Relaxed point defects in AlKO2 (I-42d)

Each is one defect in a periodic cell, named by the atoms that it adds and removes. Nearby atoms may have rearranged, and its site needn't be the most stable one. Unless it was free, the lattice is the bulk crystal's, which may come from another functional.

One Al vacancy (Al15K16O32, net moment 3 μB), relaxed in r2SCAN+rVV10:
63
Lattice="5.4569 5.4569 -7.6147 5.4569 -5.4569 -7.6147 -5.4569 -5.4569 -7.6147" pbc="T T T"
O 3.279 -6.789 -18.105
O 2.135 -4.04 -17.988
K 5.43 -2.791 -17.174
Al 2.702 -5.456 -17.121
O 1.354 -6.054 -16.157
O 4.08 -4.933 -16.173
O 1.544 -0.731 -16.216
Al 0 -5.457 -15.211
K 2.776 -2.821 -15.212
K 8.093 -2.776 -15.247
O 5.981 -4.08 -14.286
O 4.86 -1.354 -14.302
O 0.731 -9.37 -14.243
O -0.641 -6.756 -14.215
O 0.641 -4.158 -14.215
K 2.594 -0.063 -13.56
K 8.32 0.063 -13.56
Al -0.06 -8.11 -13.287
K 2.791 -5.484 -13.284
Al 0.06 -2.804 -13.287
Al 5.458 -2.702 -13.338
O 6.874 -2.135 -12.471
O -1.394 -8.746 -12.35
O 4.125 -3.279 -12.354
O 1.394 -2.168 -12.35
O 1.335 -7.616 -12.34
O -1.335 -3.298 -12.34
K 0 0 -11.514
K 0 -5.457 -11.422
Al 2.772 -2.723 -11.397
Al 8.18 -2.684 -11.447
K 5.457 0 -11.422
Al 2.734 2.684 -11.447
Al 8.141 2.723 -11.397
O 3.289 -6.851 -10.494
O -2.159 -6.792 -10.504
O -3.289 -4.063 -10.494
O 2.159 -4.122 -10.504
O 2.178 1.332 -10.49
O 3.322 -1.417 -10.373
Al 2.653 -5.517 -9.557
Al -2.653 -5.397 -9.557
K 0.027 -2.666 -9.56
Al 2.755 -0.001 -9.506
K 5.52 -2.863 -9.284
K 5.394 2.863 -9.284
O 1.299 -6.098 -8.63
O -1.299 -4.816 -8.63
O 3.913 -4.726 -8.602
O 1.377 -0.524 -8.558
O 4.103 0.597 -8.542
Al 0 -5.457 -7.634
K -2.636 -2.681 -7.633
K 2.681 -2.636 -7.597
Al 0 0 -7.615
O 0.597 -4.103 -6.687
O -0.524 -1.377 -6.671
O 4.726 3.913 -6.628
Al -0.001 -2.755 -5.723
K 2.666 0.027 -5.67
O -1.417 -3.322 -4.856
O 1.332 -2.178 -4.739
K 0 0 -3.715
